Relaxed structures from a DFT study of interstitial C near the interface of SiO2 on 4H-SiC(1-100)

They can include metastable forms and reference structures, such as a clean host or a free molecule. Learned potentials proposed many of the starting structures, and made any amorphous part.

A periodic cell (C81H4O69Si112, charge -4), relaxed in r2SCAN:
266
Lattice="12.3112 0 0 0 10.0772 0 -0.1149 0.7693 25.09" pbc="T T T"
Si 4.498 5.282 0.21
Si 7.573 5.262 0.184
C 1.429 7.179 0.225
C 4.549 7.178 0.229
H 3.004 10.01 0.189
Si 10.677 5.151 0.315
Si 1.43 5.29 0.308
C 10.608 7.041 0.293
C 7.604 7.038 0.403
Si 6.054 2.69 1.139
Si 2.984 2.78 1.125
C 9.109 4.541 1.123
C 6.028 4.561 1.056
Si 6.133 7.724 1.133
Si 3.002 7.751 1.146
Si 12.181 7.752 1.121
Si 9.135 2.704 1.218
Si 12.239 2.655 1.156
C 12.243 4.545 1.161
C 2.979 4.67 1.193
Si 9.068 7.715 1.159
C 2.994 9.622 1.216
C 6.117 9.635 1.21
C 9.146 9.638 1.202
C 12.179 9.634 1.19
Si 1.445 0.186 2.042
Si 4.549 0.19 2.043
C 1.477 2.083 2.025
C 4.502 2.092 2.011
Si 7.621 0.18 2.105
Si 10.668 0.174 2.102
C 7.589 2.081 2.074
C 10.697 2.076 2.073
Si 6.063 5.223 2.877
Si 9.132 5.223 2.901
Si 12.227 5.199 2.938
C 2.991 7.131 2.938
C 12.218 7.1 2.909
Si 2.995 5.244 2.956
C 6.051 7.115 2.951
C 9.166 7.113 2.97
Si 1.467 2.701 3.814
Si 4.522 2.703 3.802
Si 7.606 2.704 3.828
Si 10.699 2.699 3.833
C 1.458 4.591 3.842
C 4.536 4.591 3.816
C 7.601 4.59 3.804
C 10.683 4.586 3.819
Si 1.448 7.738 3.816
Si 4.537 7.743 3.829
Si 7.613 7.72 3.828
Si 10.692 7.723 3.837
C 1.45 9.628 3.824
C 4.539 9.635 3.83
C 7.624 9.616 3.866
C 10.696 9.616 3.864
Si 2.997 0.177 4.712
Si 6.078 0.177 4.721
Si 9.161 0.172 4.742
Si 12.237 0.176 4.731
C 2.993 2.074 4.705
C 6.063 2.073 4.697
C 9.157 2.071 4.71
C 12.244 2.074 4.709
Si 1.462 5.216 5.62
Si 4.545 5.217 5.594
Si 7.62 5.216 5.589
Si 10.7 5.214 5.6
C 1.463 7.111 5.607
C 4.541 7.113 5.61
C 7.629 7.108 5.612
C 10.715 7.106 5.619
Si 2.998 2.693 6.483
Si 6.077 2.691 6.47
Si 9.174 2.691 6.482
Si 12.248 2.692 6.489
C 3.01 4.585 6.5
C 6.081 4.581 6.474
C 9.167 4.582 6.483
C 12.232 4.583 6.505
Si 3.009 7.731 6.502
Si 6.092 7.732 6.492
Si 9.174 7.728 6.505
Si 12.244 7.729 6.517
C 3.002 9.62 6.491
C 6.09 9.621 6.493
C 9.18 9.618 6.512
C 12.25 9.618 6.506
C 4.535 2.068 7.343
C 7.627 2.065 7.334
C 1.467 2.068 7.38
C 10.721 2.071 7.364
Si 4.547 10.249 7.373
Si 7.638 10.249 7.382
Si 1.472 10.252 7.4
Si 10.722 10.25 7.408
Si 3.021 5.207 8.293
Si 6.094 5.206 8.252
Si 9.18 5.208 8.273
Si 12.235 5.208 8.3
C 3.026 7.104 8.282
C 6.112 7.102 8.258
C 9.188 7.103 8.278
C 12.253 7.102 8.299
Si 4.542 2.69 9.118
Si 7.647 2.68 9.108
C 7.632 4.576 9.109
C 4.564 9.609 9.134
C 7.656 9.612 9.149
Si 1.457 2.674 9.177
Si 10.737 2.685 9.159
C 1.468 4.569 9.156
C 4.576 4.58 9.173
C 10.696 4.582 9.21
Si 1.49 7.732 9.178
Si 4.589 7.722 9.16
Si 7.651 7.729 9.164
Si 10.713 7.723 9.205
C 1.483 9.618 9.178
C 10.742 9.607 9.182
C 9.201 2.047 9.943
C 6.083 2.061 9.92
C 3.016 2.054 10.014
Si 3.037 10.233 10.05
Si 6.111 10.258 10.008
C 12.244 2.076 10.089
Si -0.044 10.257 10.115
Si 9.203 10.251 10.055
Si 1.473 5.214 10.924
Si 7.632 5.206 10.877
C 1.515 7.107 10.943
C 4.642 7.089 10.937
C 7.663 7.107 10.937
Si 4.632 5.19 10.993
Si 10.699 5.212 11.04
C 10.705 7.105 11.006
Si 6.164 2.628 11.693
Si 9.158 2.598 11.738
Si 3.002 2.679 11.794
C 9.097 4.487 11.796
C 3.019 4.573 11.768
Si 3.1 7.693 11.794
Si 6.154 7.791 11.829
C 3.079 9.561 11.819
C 6.123 9.644 11.757
C 9.234 9.623 11.834
C 6.195 4.532 11.866
C -0.047 4.621 11.886
Si -0.032 7.703 11.854
Si 9.168 7.772 11.872
C -0.013 9.575 11.922
Si -0.044 2.736 11.978
C 7.653 2.006 12.447
C 4.577 2.08 12.573
Si 7.664 10.339 12.635
C 1.533 1.985 12.668
C 10.683 2.027 12.663
Si 1.582 10.215 12.734
Si 4.612 10.271 12.669
Si 10.752 10.249 12.787
O 8.67 4.697 13.207
O 3.26 6.934 13.255
O -0.029 6.976 13.321
Si 3.029 5.325 13.456
O 6.344 7.501 13.455
O 8.945 7.456 13.492
Si 7.074 4.395 13.604
Si 0.123 5.341 13.624
H 10.542 2.421 13.676
C 0.812 2.71 13.94
O 7.636 9.667 14.147
H 4.65 9.815 14.073
Si 4.769 2.943 14.155
O 4.167 4.492 14.25
O 1.629 5.19 14.238
O 1.809 9.646 14.247
Si 7.647 8.046 14.324
O 6.352 3.14 14.418
O 10.844 9.818 14.38
O 11.384 5.088 14.832
O 6.91 5.405 14.888
O 0.948 2.269 15.056
O 4.085 2.167 15.387
Si 1.82 9.022 15.729
O 2.835 7.755 15.892
O 7.69 7.842 15.939
Si 11.229 9.415 15.904
O 0.291 8.556 16.002
Si 6.185 5.277 16.343
Si 11.283 4.679 16.383
O 5.189 6.555 16.398
O 10.937 3.106 16.512
O 10.046 8.58 16.584
Si 4.121 2.952 16.806
O 5.393 3.935 16.823
O 2.307 10.122 16.834
O 11.472 0.613 16.858
Si 4.124 7.641 16.89
O 2.866 3.947 16.968
O 4.708 9.181 17.027
O 10.062 5.469 17.069
O 0.369 4.941 17.204
Si 8.581 8.357 17.223
O 7.381 5.237 17.403
Si 11.691 2.054 17.475
Si 3.662 10.248 17.735
O 0.921 2.443 17.795
Si 1.509 3.949 17.814
O 4.151 1.718 17.864
O 7.98 9.704 17.926
Si 8.793 5.556 18.07
O 3.619 7.222 18.367
O 8.695 7.171 18.36
O 11.034 2.21 18.945
O 8.976 4.434 19.243
O 3.431 9.702 19.241
O 1.945 4.352 19.32
Si 8.252 10.23 19.477
O 9.851 9.836 19.571
O 8.09 1.814 19.712
Si 3.783 8.158 19.705
O 0.011 8.438 19.984
Si 8.659 3.247 20.349
O 5.25 8.046 20.267
O 7.267 9.418 20.443
Si 11.372 2.246 20.526
Si 11.087 9.397 20.523
O 2.541 7.682 20.642
Si 1.319 4.449 20.803
O 0.623 5.914 20.897
Si 0.97 7.506 20.947
O 11.746 0.74 21.005
O 0.245 3.253 20.961
O 10.005 2.819 21.162
O 6.93 6.487 21.213
Si 6.596 8.132 21.385
O 7.781 4.026 21.485
O 10.428 8.495 21.631
O 2.491 4.196 21.927
Si 7.816 5.527 22.171
O 9.322 6.19 22.268
O 0.697 7.973 22.473
O 7.945 8.368 22.498
O 5.503 8.233 22.647
Si 9.416 7.794 22.652
O 2.949 9.005 23.195
Si 2.733 4.53 23.493
Si 1.409 8.81 23.641
O 7.337 5.418 23.734
Si 4.499 8.879 23.671
O 0.735 10.312 23.701
O 4.068 5.436 23.781
O 4.95 10.466 23.767
O 7.612 0.849 23.895
O 10.45 0.852 23.883
O 1.423 5.418 23.894
H 10.666 5.459 24.014
O 10.306 8.158 23.991
Si 11.932 1.035 24.567
Si 6.144 1.071 24.599
Si 9.03 1.17 24.625
O 2.823 3.27 24.56
O 5.925 2.688 24.767
O 12.167 2.656 24.764
O 9.044 2.797 24.822

A periodic cell (C81H4O69Si112, charge -4), relaxed in r2SCAN:
266
Lattice="12.3112 0 0 0 10.0772 0 -0.1149 0.7693 25.09" pbc="T T T"
Si 4.494 5.284 0.205
Si 7.568 5.266 0.182
C 1.427 7.184 0.219
C 4.545 7.18 0.222
H 3.002 10.012 0.181
Si 10.674 5.154 0.308
Si 1.426 5.296 0.306
C 10.604 7.044 0.286
C 7.602 7.042 0.396
Si 6.052 2.692 1.129
Si 12.237 2.659 1.149
Si 2.981 2.782 1.122
C 9.107 4.544 1.115
C 6.024 4.564 1.052
Si 6.13 7.727 1.126
Si 3 7.754 1.141
Si 12.177 7.755 1.114
Si 9.132 2.706 1.208
C 12.239 4.548 1.156
C 2.976 4.673 1.188
Si 9.065 7.718 1.153
C 2.992 9.624 1.209
C 6.114 9.638 1.202
C 9.144 9.641 1.193
C 12.177 9.638 1.183
Si 1.443 0.189 2.035
Si 4.548 0.193 2.035
C 1.474 2.086 2.018
C 4.5 2.095 2.003
Si 7.619 0.182 2.096
Si 10.665 0.177 2.094
C 7.587 2.083 2.062
C 10.694 2.078 2.064
Si 6.06 5.225 2.873
Si 9.13 5.225 2.894
Si 12.224 5.201 2.932
C 2.989 7.133 2.932
C 6.049 7.117 2.943
C 12.216 7.102 2.902
Si 2.993 5.246 2.952
C 9.164 7.115 2.962
Si 1.465 2.703 3.806
Si 4.522 2.705 3.794
Si 7.605 2.705 3.815
Si 10.696 2.701 3.823
C 1.456 4.593 3.836
C 4.533 4.592 3.81
C 7.599 4.591 3.796
C 10.68 4.587 3.812
Si 1.446 7.739 3.809
Si 4.535 7.744 3.823
Si 7.61 7.721 3.821
Si 10.69 7.725 3.83
C 1.448 9.629 3.816
C 4.538 9.636 3.821
C 7.622 9.618 3.856
C 10.694 9.617 3.855
Si 2.996 0.178 4.704
Si 6.077 0.178 4.712
Si 9.159 0.173 4.733
Si 12.235 0.177 4.723
C 2.993 2.075 4.693
C 6.064 2.075 4.683
C 9.154 2.072 4.697
C 12.242 2.075 4.698
Si 1.461 5.216 5.615
Si 4.544 5.218 5.59
Si 7.619 5.217 5.582
Si 10.698 5.215 5.593
C 1.462 7.112 5.599
C 4.54 7.114 5.603
C 7.628 7.109 5.604
C 10.713 7.107 5.611
Si 3.001 2.693 6.471
Si 6.08 2.692 6.456
Si 9.171 2.691 6.469
Si 12.247 2.692 6.476
C 3.008 4.585 6.495
C 6.081 4.582 6.465
C 9.166 4.583 6.477
C 12.23 4.583 6.499
Si 3.008 7.731 6.496
Si 6.091 7.733 6.485
Si 9.172 7.729 6.496
Si 12.242 7.729 6.509
C 3.002 9.62 6.482
C 6.09 9.621 6.484
C 9.178 9.617 6.501
C 12.249 9.618 6.497
C 4.542 2.068 7.323
C 7.628 2.066 7.324
C 10.716 2.07 7.344
C 1.468 2.068 7.361
Si 4.548 10.25 7.364
Si 7.637 10.249 7.374
Si 10.719 10.249 7.396
Si 1.472 10.251 7.391
Si 6.094 5.208 8.244
Si 3.02 5.207 8.291
Si 9.179 5.209 8.269
Si 12.234 5.207 8.294
C 3.025 7.104 8.275
C 6.111 7.102 8.251
C 9.186 7.102 8.269
C 12.252 7.101 8.29
Si 4.552 2.69 9.097
Si 7.647 2.68 9.099
Si 10.727 2.686 9.131
C 7.632 4.576 9.103
C 4.564 9.607 9.125
C 7.656 9.612 9.141
Si 1.472 2.671 9.154
C 1.462 4.568 9.156
C 4.578 4.581 9.162
C 10.697 4.582 9.209
Si 1.489 7.729 9.17
Si 4.588 7.722 9.155
Si 7.649 7.729 9.157
Si 10.711 7.72 9.196
C 1.483 9.616 9.168
C 10.739 9.605 9.17
C 9.201 2.047 9.933
C 6.087 2.06 9.909
C 3.038 2.055 9.974
C 12.239 2.073 10.034
Si 3.038 10.238 10.043
Si 9.202 10.25 10.046
Si 6.109 10.258 9.999
Si -0.045 10.252 10.1
Si 1.469 5.203 10.934
Si 7.627 5.205 10.872
C 1.507 7.101 10.936
C 4.637 7.088 10.934
C 7.661 7.106 10.931
Si 4.628 5.188 10.985
C 10.704 7.095 10.998
Si 10.696 5.198 11.05
Si 6.161 2.624 11.685
Si 9.163 2.597 11.731
C 6.122 9.644 11.749
Si 2.988 2.661 11.771
C 9.089 4.485 11.794
C 3.02 4.565 11.753
Si -0.037 7.72 11.827
Si 3.093 7.692 11.792
Si 6.151 7.792 11.822
C 3.074 9.559 11.813
C 9.232 9.624 11.828
Si -0.017 2.668 11.871
C 6.19 4.53 11.859
C 12.255 4.589 11.931
Si 9.167 7.772 11.864
C -0.025 9.574 11.903
C 7.656 2.009 12.442
C 1.517 1.968 12.53
C 10.709 2.03 12.629
C 4.574 2.074 12.558
Si 7.661 10.34 12.627
Si 1.567 10.257 12.704
Si 4.605 10.267 12.659
Si 10.754 10.253 12.778
O 8.665 4.693 13.204
O 3.237 6.917 13.249
O -0.034 7.024 13.314
Si 3.011 5.304 13.44
O 6.345 7.5 13.449
O 8.946 7.458 13.487
H 10.613 2.454 13.636
Si 7.066 4.385 13.596
Si 0.099 5.417 13.634
Si 4.753 2.932 14.143
O 7.637 9.669 14.14
H 4.649 9.811 14.065
O 1.6 5.168 14.218
O 1.789 9.669 14.233
O 4.138 4.477 14.253
Si 7.647 8.048 14.315
O 6.335 3.138 14.412
O 10.85 9.849 14.385
C 0.663 2.732 14.514
O 11.377 5.172 14.863
O 6.903 5.398 14.88
O 1.186 2.135 15.342
O 4.089 2.156 15.389
Si 1.818 9.034 15.709
O 2.829 7.76 15.872
O 7.691 7.843 15.932
Si 11.225 9.437 15.909
O 0.286 8.58 16.007
Si 6.178 5.274 16.334
Si 11.293 4.718 16.404
O 5.179 6.549 16.388
O 10.982 3.13 16.507
O 10.04 8.602 16.589
Si 4.126 2.938 16.81
O 5.384 3.937 16.827
O 2.313 10.118 16.829
O 11.466 0.641 16.869
Si 4.113 7.636 16.875
O 2.849 3.906 16.99
O 4.71 9.17 17.023
O 10.069 5.472 17.114
O 0.391 4.958 17.213
Si 8.571 8.367 17.219
O 7.379 5.24 17.393
Si 11.658 2.071 17.525
Si 3.667 10.237 17.732
O 4.167 1.704 17.866
O 0.873 2.47 17.907
Si 1.509 3.959 17.858
O 7.967 9.714 17.92
Si 8.776 5.564 18.086
O 3.6 7.215 18.35
O 8.679 7.182 18.359
O 10.947 2.224 18.963
O 3.425 9.691 19.236
O 1.959 4.391 19.346
O 8.945 4.443 19.261
Si 8.232 10.233 19.476
O 9.831 9.835 19.572
O 8.07 1.816 19.721
Si 3.769 8.144 19.693
O -0.001 8.449 19.98
O 5.235 8.027 20.256
Si 8.632 3.249 20.363
O 7.242 9.417 20.433
Si 11.336 2.258 20.538
Si 11.07 9.4 20.521
O 2.525 7.671 20.63
Si 1.3 4.463 20.817
O 0.218 3.267 20.94
O 0.595 5.922 20.91
Si 0.954 7.513 20.945
O 11.723 0.75 20.998
O 9.976 2.829 21.189
O 6.92 6.484 21.206
Si 6.582 8.127 21.374
O 7.75 4.022 21.496
O 10.419 8.49 21.626
O 2.469 4.191 21.936
Si 7.799 5.527 22.172
O 9.307 6.187 22.268
O 0.688 7.986 22.468
O 7.934 8.369 22.484
Si 9.403 7.792 22.648
O 5.491 8.23 22.636
O 2.945 9.008 23.187
Si 2.725 4.532 23.496
Si 1.406 8.817 23.637
O 7.321 5.423 23.733
Si 4.495 8.88 23.664
O 0.736 10.32 23.695
O 4.062 5.437 23.776
O 4.949 10.466 23.757
O 7.61 0.852 23.886
O 10.449 0.854 23.875
O 1.417 5.424 23.892
H 10.667 5.463 24.007
O 10.295 8.16 23.984
Si 11.93 1.04 24.561
Si 6.142 1.073 24.591
Si 9.028 1.172 24.617
O 2.818 3.27 24.558
O 5.921 2.69 24.757
O 12.164 2.661 24.756
O 9.043 2.8 24.811

A periodic cell (C81H4O69Si112, charge -3, net moment 1 μB), relaxed in r2SCAN:
266
Lattice="12.3112 0 0 0 10.0772 0 -0.1149 0.7693 25.09" pbc="T T T"
Si 7.633 5.176 0.205
Si 4.536 5.261 0.169
C 7.769 7.059 0.218
C 1.503 7.18 0.235
C 4.62 7.18 0.152
H 3.049 10.021 0.169
Si 10.754 5.123 0.344
Si 1.484 5.29 0.33
C 10.757 7.021 0.368
C 6.073 4.561 1.032
Si 6.098 2.687 1.127
Si 3.036 2.777 1.12
C 9.162 4.53 1.115
Si 3.072 7.752 1.134
Si 6.182 7.757 1.06
Si 12.297 2.647 1.155
Si 9.196 2.694 1.223
C -0.004 4.529 1.17
C 3.043 4.668 1.173
Si 9.224 7.742 1.197
Si 12.29 7.751 1.185
C 3.054 9.621 1.192
C 6.177 9.644 1.155
C 9.203 9.643 1.176
C 12.242 9.63 1.188
Si 1.509 0.188 2.04
Si 4.602 0.196 2.024
C 1.535 2.08 2.018
C 4.556 2.092 1.993
Si 7.673 0.184 2.089
Si 10.732 0.179 2.098
C 7.636 2.079 2.055
C 10.752 2.071 2.063
C 6.157 7.114 2.849
Si -0.013 5.195 2.947
Si 3.055 5.242 2.943
Si 6.14 5.216 2.853
Si 9.172 5.203 2.898
C -0.011 7.095 2.936
C 3.068 7.129 2.911
C 9.226 7.1 2.943
Si 1.523 2.702 3.813
Si 4.578 2.705 3.791
Si 7.657 2.702 3.825
Si 10.749 2.7 3.826
C 1.524 4.588 3.831
C 4.601 4.596 3.792
C 7.65 4.582 3.792
C 10.737 4.587 3.807
Si 1.527 7.737 3.823
Si 4.613 7.746 3.786
Si 7.677 7.724 3.807
Si 10.762 7.723 3.837
C 1.512 9.626 3.812
C 4.602 9.633 3.797
C 7.678 9.614 3.838
C 10.749 9.612 3.847
Si -0.019 0.177 4.719
Si 3.058 0.178 4.696
Si 6.131 0.179 4.705
Si 9.214 0.174 4.728
C -0.018 2.074 4.691
C 3.051 2.072 4.685
C 6.113 2.069 4.674
C 9.206 2.068 4.689
Si 1.517 5.206 5.614
Si 4.601 5.216 5.58
Si 7.668 5.202 5.581
Si 10.75 5.213 5.596
C 1.524 7.105 5.598
C 4.609 7.112 5.564
C 7.679 7.101 5.579
C 10.76 7.104 5.603
Si -0.016 2.694 6.471
Si 3.048 2.696 6.464
Si 6.128 2.693 6.45
Si 9.212 2.694 6.463
C 3.065 4.586 6.486
C 6.129 4.58 6.459
C 9.216 4.583 6.473
C 12.28 4.583 6.493
Si -0.017 7.728 6.502
Si 3.07 7.729 6.479
Si 6.144 7.731 6.47
Si 9.218 7.728 6.488
C -0.014 9.617 6.487
C 3.057 9.618 6.468
C 6.139 9.62 6.47
C 9.222 9.616 6.489
C 4.588 2.068 7.315
C 7.671 2.065 7.318
C 10.758 2.071 7.336
C 1.514 2.067 7.351
Si 1.521 10.252 7.38
Si 4.595 10.252 7.356
Si 7.681 10.251 7.365
Si 10.762 10.251 7.386
Si 6.132 5.207 8.238
C 6.152 7.102 8.234
Si 3.066 5.209 8.281
Si 9.22 5.211 8.265
Si 12.271 5.207 8.287
C -0.022 7.101 8.28
C 3.071 7.105 8.258
C 9.222 7.104 8.258
Si 1.509 2.673 9.143
Si 4.589 2.691 9.089
Si 7.682 2.683 9.094
Si 10.761 2.69 9.125
C 1.503 4.571 9.145
C 7.67 4.579 9.1
Si 4.627 7.724 9.141
Si 7.684 7.731 9.147
C 4.602 9.608 9.114
C 7.69 9.613 9.13
C 4.616 4.581 9.157
C 10.733 4.584 9.206
Si 1.528 7.731 9.155
Si 10.745 7.722 9.185
C 1.52 9.617 9.155
C 10.77 9.607 9.155
C 6.123 2.061 9.903
C 9.232 2.051 9.93
C -0.038 2.076 10.022
C 3.072 2.056 9.965
Si 3.072 10.239 10.03
Si 6.143 10.26 9.989
Si 9.232 10.253 10.033
Si -0.016 10.255 10.079
Si 1.498 5.206 10.921
Si 7.653 5.207 10.872
C 1.534 7.104 10.921
C 4.664 7.092 10.918
C 7.685 7.109 10.923
Si 4.655 5.189 10.977
Si 10.72 5.203 11.046
C 10.726 7.1 10.991
Si 6.183 2.627 11.676
Si 9.188 2.607 11.728
C 3.046 4.567 11.744
C 6.146 9.652 11.742
Si 3.013 2.665 11.759
C 9.112 4.493 11.802
Si -0.012 7.724 11.811
Si 3.118 7.694 11.777
Si 6.172 7.798 11.805
C 3.093 9.562 11.805
C 9.246 9.632 11.816
Si 0.008 2.677 11.857
C 6.211 4.527 11.854
C -0.03 4.596 11.92
Si 9.186 7.777 11.858
C -0.013 9.58 11.877
C 1.54 1.982 12.524
C 7.678 2.031 12.458
C 10.735 2.035 12.618
C 4.595 2.076 12.553
Si 4.623 10.271 12.648
Si 7.68 10.354 12.623
Si 1.57 10.271 12.664
Si 10.766 10.259 12.754
O 8.678 4.698 13.215
O 3.267 6.913 13.23
O -0.008 7.031 13.303
Si 3.029 5.304 13.426
O 6.348 7.506 13.435
O 8.952 7.468 13.486
H 10.645 2.457 13.625
Si 7.079 4.348 13.59
Si 0.12 5.422 13.62
Si 4.75 2.926 14.142
O 7.647 9.679 14.137
H 4.661 9.814 14.056
O 1.618 5.175 14.212
O 1.704 9.681 14.194
O 4.145 4.476 14.26
Si 7.643 8.057 14.296
O 6.329 3.118 14.437
O 10.809 9.844 14.364
C 0.665 2.755 14.504
O 11.385 5.177 14.846
O 6.861 5.385 14.864
O 1.18 2.186 15.357
O 4.041 2.163 15.381
Si 1.72 9.017 15.641
O 2.754 7.76 15.742
O 7.638 7.846 15.92
Si 11.158 9.456 15.892
O 0.198 8.557 15.99
Si 6.112 5.248 16.299
Si 11.263 4.738 16.384
O 5.087 6.511 16.397
O 10.93 3.157 16.535
O 9.938 8.716 16.631
O 11.465 0.664 16.825
Si 4.072 2.923 16.809
O 5.34 3.912 16.841
Si 3.981 7.593 16.788
O 2.223 10.097 16.765
O 4.603 9.103 17.047
O 2.813 3.901 17.063
O 10.023 5.509 17.066
O 0.347 4.981 17.217
Si 8.473 8.385 17.22
O 7.306 5.259 17.372
Si 11.608 2.075 17.524
Si 3.556 10.214 17.677
O 4.098 1.658 17.846
O 0.807 2.494 17.946
Si 1.447 3.981 17.888
Si 8.722 5.571 18.023
O 7.753 9.679 17.962
O 3.28 7.165 18.198
O 8.609 7.184 18.347
O 10.869 2.135 18.962
O 8.887 4.41 19.178
O 3.218 9.663 19.176
O 1.83 4.434 19.394
Si 3.347 8.079 19.53
Si 8.01 10.231 19.495
O 9.578 9.808 19.626
O 7.88 1.815 19.788
O 4.819 7.823 20.139
Si 8.539 3.283 20.327
O 11.711 8.213 20.327
O 2.09 7.663 20.44
Si 11.226 2.2 20.54
O 7.011 9.349 20.48
Si 10.67 9.406 20.743
Si 1.188 4.386 20.872
O 0.157 3.14 20.96
O 11.515 0.686 21.057
O 0.383 5.79 21.067
Si 0.623 7.395 21.056
Si 6.112 8.091 21.065
O 9.868 2.834 21.152
O 6.929 6.695 21.217
O 7.732 4.197 21.434
O 2.403 4.147 21.948
O 9.694 8.974 21.941
Si 7.778 5.666 22.165
O 9.231 6.43 22.326
O 5.49 8.338 22.527
O 0.631 7.935 22.561
Si 9.377 7.889 23.068
O 2.948 8.967 23.115
Si 2.727 4.516 23.495
Si 4.485 8.921 23.627
O 4.079 5.428 23.73
O 7.288 5.488 23.705
Si 1.419 8.798 23.657
O 0.782 10.313 23.684
O 4.974 10.489 23.731
O 7.653 0.895 23.851
O 10.501 0.859 23.886
O 1.444 5.43 23.906
O 8.004 8.261 23.884
H 10.698 5.494 24.017
O 10.664 8.108 24.036
Si 11.987 1.032 24.57
Si 6.181 1.106 24.559
Si 9.075 1.194 24.605
O 2.854 3.259 24.553
O 5.962 2.715 24.734
O -0.089 2.651 24.756
O 9.084 2.815 24.808
